Relaxed structures from a DFT study of Te on As's site at the As core of the 90° Shockley partial in GaAs (F-43m)

They can include metastable forms and reference structures, such as a clean host or a free molecule. Learned potentials proposed many of the starting structures, and made any amorphous part.

The defect in the dipole's cell (As287Ga288Te, charge -1), relaxed in r2SCAN:
576
Lattice="19.6274 -19.6999 0.0151 21.968 19.6999 -0.0305 0 0 16.0337" pbc="T T T"
As 20.433 -16.831 0.025
Ga 22.722 -16.005 0.02
As 15.681 -13.536 0.024
As 22.619 -13.55 0.013
Ga 18.001 -12.714 0.023
As 10.984 -10.258 0.028
As 17.969 -10.252 0.014
Ga 13.316 -9.418 0.005
Ga 20.288 -9.437 0.009
As 20.32 -6.977 0.006
Ga 29.444 -6.284 0.011
Ga 22.636 -6.155 0
Ga 8.597 -6.118 0.023
Ga 15.702 -6.139 0.003
As 29.465 -3.861 -0.002
As 8.506 -3.662 0.024
As 22.756 -3.696 -0.004
As 36.194 -3.734 0.036
Ga 3.813 -2.868 0.023
Ga 18.188 -2.867 -0.001
As 18.53 -0.422 -0.002
As 38.163 -0.426 0.005
Ga 1.12 0.411 0.037
As 35.439 2.824 0.023
As 21.144 2.872 -0.008
As 14.363 3.002 -0.01
Ga 23.478 3.704 -0.011
Ga 37.748 3.701 0.011
Ga 16.643 3.756 -0.003
As 30.615 6.077 0.02
As 16.713 6.191 0.001
As 23.586 6.16 -0.005
Ga 32.949 6.948 0.012
Ga 19.005 7 -0.006
Ga 25.919 6.969 -0.002
As 19.022 9.447 0
As 25.951 9.432 -0.001
Ga 14.426 10.222 0.017
Ga 21.321 10.269 -0.006
Ga 28.277 10.255 0.011
As 21.28 12.722 -0.005
As 28.249 12.721 -0.001
Ga 16.666 13.519 0.008
Ga 23.583 13.543 -0.007
As 23.477 15.997 -0.011
Ga 18.831 16.82 -0.001
Ga 31.772 -3.205 0.116
Te 31.534 -0.617 0.143
As 3.461 -0.417 0.088
Ga 7.915 0.396 0.063
Ga 35.807 0.352 0.123
Ga 30.599 3.576 0.061
As 14.393 12.662 0.052
Ga 13.887 0.621 0.27
Ga 11.646 0.61 1.306
Ga 12.178 -6.051 1.948
As 12.241 -3.569 1.856
Ga 24.311 0.422 1.932
As 10.974 2.932 1.897
Ga 8.707 7.01 1.946
As 16.985 -16.823 2.033
Ga 19.284 -15.992 2.03
As 19.173 -13.537 2.022
As 26.049 -13.509 1.991
Ga 14.477 -12.745 2.031
Ga 21.476 -12.72 2.016
As 14.469 -10.261 2.017
As 21.436 -10.264 2.011
As 28.309 -10.26 1.985
Ga 30.621 -9.504 1.998
Ga 9.82 -9.392 2.034
Ga 16.802 -9.432 2.02
Ga 23.736 -9.439 2.008
As 30.609 -7.08 1.998
As 16.839 -6.964 2.022
As 23.757 -6.987 2.005
As 9.83 -6.9 2.022
Ga 19.174 -6.152 2.012
Ga 26.06 -6.182 1.998
As 5.029 -3.672 2.035
As 19.301 -3.692 2.015
As 26.148 -3.726 1.993
Ga 21.637 -2.859 1.998
Ga 28.45 -2.932 2.001
Ga 14.682 -2.808 1.98
Ga 35.116 -2.8 2.044
As 28.705 -0.464 1.995
As 21.956 -0.41 1.985
Ga 17.496 0.414 2.027
Ga 39.293 0.417 1.997
As 4.243 2.869 2.009
As 17.718 2.871 2
As 24.639 2.868 1.983
Ga 34.208 3.562 2.045
Ga 20.021 3.703 1.999
Ga 27.019 3.656 1.991
Ga 6.496 3.75 1.966
Ga 13.215 3.822 1.968
As 27.095 6.129 1.995
As 34.11 6.068 2.013
As 13.273 6.241 1.997
As 20.129 6.159 1.998
Ga 29.446 6.928 2.028
Ga 15.576 6.994 2.004
Ga 22.438 6.989 1.998
As 15.581 9.429 2.015
As 22.473 9.446 2
As 29.468 9.421 2.011
Ga 17.868 10.257 2.003
Ga 24.789 10.271 2
As 17.826 12.704 2.004
As 24.763 12.731 2
Ga 20.114 13.534 1.999
Ga 27.081 13.567 2.005
As 20.004 15.982 1.994
Ga 22.285 16.816 1.991
As 21.981 19.272 1.997
Ga 32.884 -6.236 2.087
Ga 7.348 -2.793 2.07
As 15.208 -0.399 2.059
As 34.563 -0.438 2.053
Ga 4.658 0.421 2.076
As 31.741 2.762 2.122
As 32.884 -3.797 2.167
As 7.041 -0.34 2.209
Ga 30.999 0.424 2.492
As 11.757 -0.361 3.634
Ga 11.192 -2.75 3.916
Ga 27.584 0.399 3.938
Ga 35.897 0.373 3.872
Ga 9.862 3.801 3.927
As 9.851 6.232 3.942
As 20.443 -16.826 4.033
Ga 22.734 -15.999 4.031
As 15.692 -13.535 4.028
As 22.622 -13.547 4.02
Ga 18.008 -12.713 4.025
Ga 24.912 -12.725 4.01
As 10.983 -10.262 4.033
As 17.975 -10.255 4.02
As 24.866 -10.278 4.008
Ga 27.161 -9.481 3.993
Ga 13.306 -9.388 4.012
Ga 20.291 -9.44 4.015
As 20.322 -6.983 4.012
As 27.156 -7.048 3.999
As 13.323 -6.898 3.988
Ga 29.465 -6.335 3.998
Ga 22.633 -6.156 4.007
Ga 15.679 -6.108 4.024
Ga 8.675 -6.003 4.032
As 29.457 -3.921 3.982
As 22.747 -3.701 4.002
As 36.237 -3.74 4.016
As 15.774 -3.642 4.031
As 8.702 -3.495 4.037
Ga 3.788 -2.879 4.027
Ga 25.06 -2.883 3.995
Ga 18.155 -2.848 4.016
As 3.456 -0.423 4.029
As 25.296 -0.428 3.99
As 38.232 -0.424 4.015
Ga 1.139 0.418 4.014
Ga 14.054 0.397 4.046
Ga 20.855 0.424 4.019
As 28.148 2.818 4.023
As 35.466 2.829 4.033
As 14.288 2.871 3.955
As 21.153 2.875 3.999
As 7.579 2.996 3.995
Ga 16.582 3.688 3.998
Ga 23.487 3.704 3.989
Ga 37.766 3.706 4.003
As 16.683 6.143 4.005
As 23.598 6.166 3.996
Ga 32.949 6.943 4.017
Ga 12.142 7.019 4
Ga 18.982 6.97 4.001
Ga 25.93 6.986 3.994
As 12.134 9.445 4.004
As 19.01 9.422 4.002
As 25.972 9.456 3.999
Ga 14.438 10.218 4.021
Ga 21.309 10.255 4.004
Ga 28.305 10.297 4.006
As 14.419 12.649 4.045
As 21.272 12.709 4.003
As 28.309 12.782 4.002
Ga 16.688 13.517 4.012
Ga 23.573 13.533 4.002
As 23.46 15.986 3.998
Ga 18.867 16.82 4.007
As 18.511 -0.404 4.073
Ga 30.585 3.6 4.113
As 30.602 6.09 4.065
Ga 31.673 -3.048 4.175
Ga 8.077 0.607 4.295
As 31.179 -0.654 4.758
Ga 10.314 0.6 5.331
As 28.858 -0.623 5.754
As 34.869 -0.45 5.926
As 10.946 2.923 5.908
As 16.981 -16.821 6.044
Ga 19.285 -15.993 6.04
As 19.171 -13.537 6.032
As 26.049 -13.505 6.028
Ga 14.516 -12.701 6.028
Ga 21.476 -12.722 6.027
As 21.435 -10.265 6.021
As 28.313 -10.259 5.998
As 14.487 -10.232 6.013
Ga 30.614 -9.479 6.022
Ga 9.819 -9.392 6.034
Ga 16.817 -9.423 6.021
Ga 23.736 -9.443 6.01
As 16.851 -6.963 6.014
As 23.755 -6.993 6.011
As 30.61 -7.05 6.024
As 9.828 -6.901 6.034
Ga 19.183 -6.152 6.015
Ga 26.061 -6.202 6.005
Ga 12.174 -6.051 6.012
As 26.129 -3.756 6.002
As 5.004 -3.702 6.023
As 19.307 -3.696 6.009
As 12.228 -3.564 6.009
Ga 28.431 -3.026 5.97
Ga 21.639 -2.864 6.007
Ga 35.103 -2.914 6.011
Ga 7.309 -2.813 6.021
As 21.953 -0.415 6.019
Ga 24.26 0.443 6.002
Ga 39.342 0.428 6.001
As 4.239 2.875 6.024
As 17.696 2.868 6.008
As 24.616 2.885 6.004
Ga 13.236 3.714 5.969
Ga 20.013 3.692 6.001
Ga 26.977 3.703 5.992
Ga 34.27 3.688 6.035
Ga 6.503 3.754 6.024
As 13.262 6.163 5.987
As 20.123 6.152 6.005
As 27.077 6.163 6.009
As 34.164 6.153 6.02
Ga 8.713 7.002 5.962
Ga 15.557 6.968 6.008
Ga 22.436 6.978 6.001
Ga 29.424 6.971 6.038
As 15.575 9.41 6.021
As 22.47 9.436 6.005
As 29.459 9.449 6.02
Ga 17.869 10.235 6.007
Ga 24.786 10.256 6.004
As 17.838 12.68 6.004
As 24.753 12.714 6.004
Ga 20.122 13.529 6.011
Ga 27.069 13.545 6
As 20.022 15.981 6.009
Ga 22.302 16.822 6.011
As 22.042 19.286 6.016
Ga 32.906 -6.274 6.067
As 32.884 -3.842 6.116
Ga 14.638 -2.779 6.058
As 6.759 -0.403 6.1
Ga 4.48 0.412 6.067
Ga 17.318 0.423 6.071
As 31.935 2.82 6.125
As 14.927 -0.33 6.198
Ga 32.625 0.441 6.4
As 10.203 -0.388 7.64
Ga 10.815 -2.774 7.918
As 25.475 -0.418 7.924
Ga 27.862 0.42 7.858
Ga 35.944 0.376 7.926
Ga 9.876 3.77 7.928
As 20.446 -16.825 8.047
Ga 22.733 -15.996 8.04
As 15.686 -13.531 8.038
As 22.631 -13.538 8.031
Ga 18.006 -12.71 8.037
Ga 24.911 -12.679 8.02
As 10.983 -10.251 8.043
As 17.971 -10.249 8.031
As 24.882 -10.235 8.016
Ga 13.315 -9.415 8.021
Ga 20.29 -9.434 8.025
Ga 27.186 -9.437 8.001
As 20.322 -6.975 8.023
As 27.203 -6.99 8.009
As 13.353 -6.942 7.995
Ga 22.638 -6.152 8.016
Ga 29.51 -6.203 8.021
Ga 8.596 -6.115 8.039
Ga 15.701 -6.138 8.021
As 36.233 -3.785 8.006
As 8.505 -3.659 8.041
As 15.826 -3.682 8.014
As 22.757 -3.692 8.012
As 29.569 -3.747 8.009
Ga 3.82 -2.871 8.046
Ga 18.184 -2.866 8.018
Ga 25.076 -2.863 7.997
As 18.522 -0.421 8.019
As 38.251 -0.433 8.003
Ga 20.837 0.428 8.005
As 35.46 2.822 8.034
As 7.633 2.877 8.005
As 21.139 2.876 8.011
As 28.186 2.857 7.965
As 14.363 3 8.006
Ga 23.471 3.711 8.007
Ga 37.769 3.709 8.023
Ga 16.643 3.755 8.012
As 30.605 6.106 8.032
As 9.844 6.204 7.961
As 16.713 6.19 8.013
As 23.582 6.166 8.012
Ga 12.142 6.98 7.988
Ga 19.005 6.999 8.011
Ga 25.913 6.977 8.016
Ga 32.945 6.958 8.019
As 12.136 9.41 7.995
As 19.023 9.445 8.016
As 25.948 9.438 8.016
Ga 14.433 10.208 8.027
Ga 21.323 10.265 8.013
Ga 28.274 10.263 8.025
As 21.285 12.717 8.015
As 28.248 12.726 8.015
Ga 16.692 13.476 8.006
Ga 23.588 13.54 8.014
As 23.484 15.993 8.014
Ga 18.859 16.801 8.01
As 3.482 -0.418 8.119
Ga 1.154 0.418 8.077
Ga 7.913 0.396 8.082
Ga 30.598 3.619 8.065
As 14.409 12.645 8.059
Ga 31.885 -3.017 8.176
Ga 13.887 0.619 8.287
As 32.457 -0.629 8.672
Ga 11.645 0.609 9.323
As 34.715 -0.606 9.802
As 12.241 -3.567 9.873
As 28.75 -0.471 9.907
Ga 24.32 0.427 9.947
As 10.973 2.931 9.914
As 16.994 -16.817 10.048
Ga 19.296 -15.986 10.049
As 19.176 -13.533 10.039
As 26.049 -13.508 10.008
Ga 14.476 -12.745 10.042
Ga 21.48 -12.716 10.032
As 14.468 -10.261 10.032
As 21.441 -10.26 10.026
As 28.307 -10.261 10.002
Ga 30.617 -9.512 10.01
Ga 9.82 -9.387 10.049
Ga 16.802 -9.433 10.036
Ga 23.742 -9.433 10.023
As 30.606 -7.086 10.012
As 16.838 -6.964 10.038
As 23.767 -6.981 10.018
As 9.83 -6.896 10.038
Ga 19.174 -6.151 10.028
Ga 26.072 -6.174 10.008
Ga 12.179 -6.048 9.965
As 19.301 -3.69 10.032
As 26.161 -3.717 10
Ga 35.114 -3.023 10.025
Ga 21.637 -2.856 10.014
Ga 28.466 -2.931 10.001
Ga 14.682 -2.807 9.998
As 21.964 -0.407 9.999
Ga 17.494 0.416 10.049
Ga 39.294 0.429 10.018
As 4.245 2.869 10.03
As 17.717 2.874 10.019
As 24.638 2.874 9.997
Ga 34.164 3.567 10.025
Ga 20.019 3.706 10.02
Ga 27.015 3.665 10.003
Ga 6.497 3.751 9.985
Ga 13.216 3.82 9.984
As 27.092 6.137 10.011
As 34.105 6.072 10.017
As 13.274 6.238 10.013
As 20.127 6.162 10.019
Ga 29.439 6.95 10.042
Ga 8.707 7.008 9.961
Ga 15.578 6.986 10.019
Ga 22.438 6.989 10.02
As 15.584 9.419 10.028
As 22.473 9.446 10.022
As 29.465 9.435 10.026
Ga 17.872 10.249 10.023
Ga 24.789 10.27 10.022
As 17.83 12.696 10.026
As 24.763 12.73 10.022
Ga 20.118 13.525 10.02
Ga 27.082 13.566 10.026
As 20.008 15.977 10.017
Ga 22.289 16.814 10.014
As 21.979 19.272 10.024
Ga 32.894 -6.313 10.104
As 5.031 -3.674 10.058
Ga 7.35 -2.794 10.091
As 15.207 -0.397 10.079
Ga 4.666 0.421 10.106
As 31.706 2.773 10.111
As 32.867 -3.887 10.195
As 7.046 -0.34 10.232
Ga 31.006 0.393 10.326
As 11.756 -0.361 11.652
Ga 11.193 -2.75 11.935
Ga 27.657 0.387 11.905
Ga 9.862 3.798 11.944
As 15.681 -13.543 12.042
As 22.62 -13.547 12.038
Ga 18.002 -12.72 12.04
Ga 24.911 -12.726 12.027
As 10.984 -10.259 12.047
As 17.972 -10.26 12.035
As 24.864 -10.279 12.024
Ga 27.159 -9.481 12.011
Ga 13.307 -9.386 12.028
Ga 20.289 -9.442 12.03
As 20.324 -6.984 12.026
As 27.153 -7.047 12.013
As 13.324 -6.897 12.004
Ga 29.463 -6.336 12.013
Ga 22.635 -6.154 12.019
Ga 15.68 -6.107 12.041
As 29.456 -3.922 11.99
As 22.755 -3.699 12.013
As 15.776 -3.641 12.048
Ga 3.786 -2.879 12.049
Ga 25.069 -2.876 12.003
Ga 18.157 -2.847 12.033
As 25.346 -0.423 11.984
As 38.105 -0.43 11.96
Ga 1.123 0.416 12.044
Ga 20.865 0.423 12.036
Ga 35.734 0.411 11.961
As 28.155 2.82 12.025
As 14.288 2.872 11.973
As 21.156 2.875 12.017
As 35.425 2.857 12.021
As 7.58 2.994 12.012
Ga 16.581 3.689 12.017
Ga 23.491 3.702 12.01
Ga 37.762 3.697 12.011
As 16.682 6.144 12.025
As 9.85 6.228 11.957
As 23.6 6.163 12.015
Ga 32.947 6.947 12.027
Ga 12.14 7.014 12.015
Ga 18.98 6.972 12.023
Ga 25.933 6.983 12.016
As 12.13 9.438 12.017
As 19.007 9.426 12.028
As 25.974 9.453 12.019
Ga 14.441 10.188 12.04
Ga 21.307 10.255 12.025
Ga 28.305 10.296 12.028
As 21.268 12.71 12.028
As 28.31 12.78 12.023
Ga 16.685 13.496 12.039
Ga 23.571 13.532 12.023
As 23.457 15.986 12.021
Ga 18.849 16.814 12.015
As 20.443 -16.827 12.054
Ga 22.735 -15.999 12.05
Ga 8.676 -6.004 12.051
As 36.225 -3.754 12.063
As 8.704 -3.497 12.056
As 3.446 -0.424 12.052
As 18.518 -0.403 12.091
Ga 14.053 0.398 12.065
Ga 30.572 3.629 12.101
As 30.598 6.11 12.069
As 14.424 12.612 12.069
Ga 31.675 -3.049 12.172
Ga 8.081 0.607 12.316
As 31.154 -0.641 12.565
Ga 10.316 0.6 13.351
As 28.871 -0.623 13.761
As 10.947 2.924 13.926
As 19.16 -13.544 14.049
As 26.045 -13.51 14.045
Ga 14.519 -12.697 14.048
Ga 21.468 -12.728 14.043
As 21.428 -10.27 14.037
As 28.305 -10.269 14.014
As 14.489 -10.23 14.029
Ga 30.608 -9.49 14.035
Ga 16.819 -9.422 14.038
Ga 23.729 -9.447 14.026
As 30.591 -7.065 14.042
As 16.854 -6.962 14.03
As 23.747 -6.996 14.025
Ga 19.186 -6.151 14.03
Ga 26.052 -6.203 14.017
Ga 12.176 -6.053 14.029
As 26.123 -3.754 14.014
As 5.004 -3.703 14.041
As 19.313 -3.696 14.023
As 12.229 -3.565 14.026
Ga 28.431 -3.032 13.983
Ga 21.648 -2.864 14.021
Ga 7.309 -2.814 14.038
As 34.832 -0.453 14.025
As 21.979 -0.417 14.029
Ga 24.299 0.432 14.01
Ga 39.222 0.414 14.011
As 4.238 2.872 14.041
As 17.697 2.868 14.026
As 24.626 2.877 14.02
Ga 13.236 3.716 13.987
Ga 20.015 3.691 14.018
Ga 26.989 3.686 14.01
Ga 6.502 3.751 14.041
As 13.26 6.165 14.005
As 20.124 6.151 14.024
As 27.084 6.15 14.026
As 34.166 6.166 14.034
Ga 8.71 6.995 13.977
Ga 15.556 6.967 14.031
Ga 22.438 6.976 14.019
As 15.573 9.408 14.05
As 22.47 9.434 14.024
As 29.462 9.441 14.04
Ga 17.862 10.245 14.033
Ga 24.787 10.254 14.023
As 17.824 12.694 14.044
As 24.753 12.713 14.022
Ga 20.109 13.539 14.029
Ga 27.069 13.543 14.02
As 19.999 15.994 14.029
Ga 22.283 16.827 14.024
As 21.963 19.285 14.014
As 16.958 -16.825 14.056
Ga 19.27 -16.002 14.054
Ga 9.822 -9.398 14.053
As 9.83 -6.905 14.052
Ga 32.894 -6.307 14.074
As 32.861 -3.881 14.106
Ga 35.065 -2.922 14.058
Ga 14.639 -2.779 14.075
As 6.758 -0.404 14.117
Ga 4.479 0.41 14.083
Ga 17.321 0.423 14.087
Ga 32.603 0.504 14.114
As 31.924 2.868 14.092
Ga 34.259 3.708 14.062
Ga 29.43 6.961 14.061
As 14.929 -0.329 14.215
As 10.204 -0.389 15.658
Ga 10.816 -2.776 15.934
Ga 27.89 0.389 15.902
Ga 9.877 3.771 15.945
Ga 24.899 -12.696 16.036
As 24.86 -10.258 16.033
Ga 27.16 -9.474 16.018
As 27.15 -7.04 16.026
As 13.354 -6.944 16.012
As 15.829 -3.683 16.03
Ga 25.075 -2.865 16.018
As 25.482 -0.426 15.958
Ga 20.85 0.423 16.013
As 28.19 2.834 15.991
As 7.635 2.877 16.021
As 9.844 6.205 15.978
Ga 12.141 6.983 16.006
As 12.133 9.414 16.013
